Relaxed point defects in HgBeTe2 (I-42d)

Each is one defect in a periodic cell, named by the atoms that it adds and removes. Nearby atoms may have rearranged, and its site needn't be the most stable one. Unless it was free, the lattice is the bulk crystal's, which may come from another functional.

One interstitial H atom (Be12HHg12Te24, charge +1), loosely relaxed in r2SCAN+rVV10:
49
Lattice="3.0634 -9.1901 -5.9021 3.0634 9.1901 -5.9021 9.1901 -3.0634 5.9021" pbc="T T T"
Hg 6.144 -3.097 -8.824
Be 9.245 -0.094 -8.814
Hg 5.658 3.378 -8.408
Te 4.602 -4.963 -7.382
Te 7.676 -1.256 -7.366
Te 4.539 1.128 -7.334
Be 6.202 -6.147 -5.979
Hg 3.112 -3.088 -5.912
Hg 9.199 -3.113 -5.875
Be 12.227 -0.051 -5.902
Be 6.154 -0.041 -5.905
Be 6.124 6.108 -5.902
Hg 9.218 2.989 -5.847
Te 5.056 -7.871 -4.596
Te 7.334 -4.653 -4.428
Te 13.436 -4.672 -4.392
Te 4.92 -1.555 -4.436
Te 11.028 -1.558 -4.423
Te 7.337 1.494 -4.425
Te 4.913 4.577 -4.433
H 4.15 -6.794 -3.66
Hg 9.208 -6.161 -2.958
Be 6.123 -3.099 -2.997
Be 12.216 -3.106 -2.976
Hg 3.074 -0.019 -2.96
Be 6.14 3.045 -2.978
Be 12.211 3.074 -2.973
Hg 9.188 -0.023 -2.933
Hg 9.196 6.091 -2.897
Te 10.721 -10.412 -1.466
Te 7.671 -8.008 -1.481
Te 10.725 -4.326 -1.476
Te 1.535 -1.876 -1.495
Te 7.651 -1.897 -1.502
Te 4.646 1.799 -1.503
Te 10.73 1.824 -1.48
Te 7.653 4.243 -1.471
Te 4.639 -4.301 -1.442
Hg 12.11 5.992 -0.074
Be 9.18 -3.103 -0.032
Hg 6.16 -0.054 0.013
Be 9.181 3.011 -0.016
Hg 12.203 -0.013 0.077
Te 10.34 -7.618 1.418
Te 7.95 -4.587 1.468
Te 4.297 -1.584 1.481
Te 10.375 -1.59 1.485
Te 7.98 1.494 1.471
Be 9.19 -0.035 2.939

One interstitial H atom (Be12HHg12Te24, charge -1), relaxed in r2SCAN+rVV10:
49
Lattice="3.0634 -9.1901 -5.9021 3.0634 9.1901 -5.9021 9.1901 -3.0634 5.9021" pbc="T T T"
Hg 6.153 0.007 -11.602
Hg 6.105 -3.086 -8.853
Hg 6.202 2.926 -8.894
Be 9.084 -0.034 -8.836
Te 4.468 -4.898 -7.397
Te 4.576 1.174 -7.368
H 7.489 -4.489 -7.295
Te 7.641 -1.267 -7.32
Be 6.724 -5.347 -6.574
Be 6.103 -0.038 -5.901
Be 12.247 -0.032 -5.893
Hg 3.058 3.018 -5.877
Be 6.088 6.083 -5.922
Hg 3.018 -3.087 -5.815
Hg 9.149 -3.124 -5.761
Te 5.007 -7.659 -4.464
Te 7.354 1.495 -4.451
Te 13.393 -4.619 -4.425
Te 4.883 -1.534 -4.393
Te 11.037 -1.538 -4.391
Te 4.905 4.557 -4.446
Te 7.301 -4.639 -4.297
Be 6.136 2.999 -2.986
Hg 9.185 -6.177 -2.869
Be 6.09 -3.063 -2.913
Be 12.218 -3.095 -2.931
Hg 3.001 -0.029 -2.891
Hg 9.161 -0.034 -2.922
Be 12.225 3.026 -2.938
Hg 9.147 6.098 -2.877
Te 7.63 -8.043 -1.461
Te 4.561 -4.313 -1.471
Te 4.625 1.794 -1.525
Te 7.617 4.234 -1.452
Te 10.716 -10.462 -1.434
Te 10.692 -4.291 -1.43
Te 1.469 -1.871 -1.44
Te 7.607 -1.848 -1.427
Te 10.703 1.81 -1.449
Hg 6.135 -6.146 -0.015
Be 9.144 -3.082 0.02
Be 9.154 3.031 -0.012
Hg 6.037 -0.031 0.088
Te 10.385 -7.725 1.536
Te 7.946 -4.616 1.5
Te 4.208 -1.596 1.523
Te 10.362 -1.555 1.498
Te 7.93 1.51 1.48
Be 9.12 -0.034 2.954

One interstitial H atom (Be24HHg24Te48, atomic moments summing to 0.6 μB), relaxed in r2SCAN+rVV10:
97
Lattice="-9.1901 -9.1901 -5.9021 9.1901 -9.1901 -5.9021 6.1267 -6.1267 11.8042" pbc="T T T"
H 1.002 -16.005 -9.687
Hg -0.273 -15.115 -8.717
Te 1.534 -19.572 -7.393
Te -4.616 -13.456 -7.382
Te 1.551 -13.394 -7.335
Hg 3.052 -21.429 -5.908
Hg -3.089 -15.285 -5.875
Hg 3.024 -15.314 -5.907
Be 6.112 -12.257 -5.902
Be 0.004 -12.213 -5.887
Hg 3.051 -9.19 -5.903
Te -7.07 -7.942 -4.714
Te 4.906 -19.903 -4.423
Te 1.196 -16.856 -4.425
Te -1.178 -13.794 -4.438
Te 4.903 -13.792 -4.436
Te -4.841 -10.775 -4.428
Te 1.193 -10.688 -4.41
Te 7.304 -10.739 -4.394
Te 4.901 -7.653 -4.434
Te -1.219 -7.644 -4.425
Hg 3.056 -18.37 -2.954
Be 6.115 -15.314 -2.952
Hg 3.047 -12.257 -2.976
Hg 3.055 -6.117 -2.964
Be -0.001 -15.324 -2.947
Hg -3.004 -12.31 -2.937
Hg 9.203 -12.255 -2.942
Be -6.041 -9.257 -2.941
Be -0.011 -9.166 -2.933
Be 6.088 -9.184 -2.94
Hg -3.064 -6.118 -2.95
Te 4.575 -22.625 -1.464
Te -1.547 -16.514 -1.477
Te 4.589 -16.524 -1.474
Te 1.524 -14.102 -1.484
Te 7.656 -14.109 -1.484
Te -1.533 -10.395 -1.465
Te 4.562 -10.4 -1.483
Te -4.594 -7.964 -1.468
Te 1.522 -7.957 -1.471
Te -1.536 -4.268 -1.474
Te 7.586 -8.013 -1.426
Hg -0.006 -18.369 -0.012
Hg 6.125 -18.376 0.018
Be 3.057 -15.303 -0.01
Be 9.188 -15.313 -0.005
Hg 0.007 -12.25 -0.002
Hg 6.131 -12.236 -0.036
Be -3.068 -9.187 0.005
Be 3.048 -9.175 -0.001
Be 9.18 -9.186 -0.003
Hg -0.016 -6.121 0.008
Be 3.057 -3.061 0.002
Te 4.131 -19.797 1.416
Te 4.289 -13.773 1.445
Te 1.804 -16.793 1.471
Te 7.98 -16.839 1.476
Te -1.885 -13.754 1.466
Te 10.395 -13.78 1.471
Te 1.85 -10.709 1.473
Te 7.971 -10.723 1.462
Te -1.86 -7.66 1.483
Te 4.26 -7.649 1.48
Te 1.848 -4.591 1.473
Hg -0.045 -15.269 2.941
Hg 6.112 -15.311 2.941
Hg 12.253 -15.306 2.95
Be 9.165 -12.257 2.94
Be 3.104 -12.234 2.914
Hg 6.131 -9.177 2.931
Be 9.191 -18.36 2.954
Be 2.992 -18.309 2.952
Be -3.074 -12.235 2.96
Hg -0.006 -9.19 2.955
Be 3.053 -6.122 2.96
Te 4.587 -17.162 4.416
Te 10.721 -17.154 4.429
Te 1.591 -13.455 4.368
Te 7.645 -13.467 4.422
Te -1.532 -11.047 4.442
Te 4.605 -11.027 4.416
Te 10.685 -11.035 4.404
Te 1.53 -7.34 4.433
Te 4.584 -4.915 4.435
Hg 15.199 -15.379 5.839
Be 0.087 -12.245 5.833
Hg 3.077 -15.308 5.888
Be 6.122 -12.249 5.895
Be 12.199 -12.232 5.894
Hg 3.057 -9.201 5.909
Be 6.108 -6.124 5.909
Te 1.199 -10.732 7.388
Te 7.331 -10.718 7.365
Te 4.908 -7.661 7.383
Be 6.126 -9.196 8.849
Te 7.656 -7.983 10.314
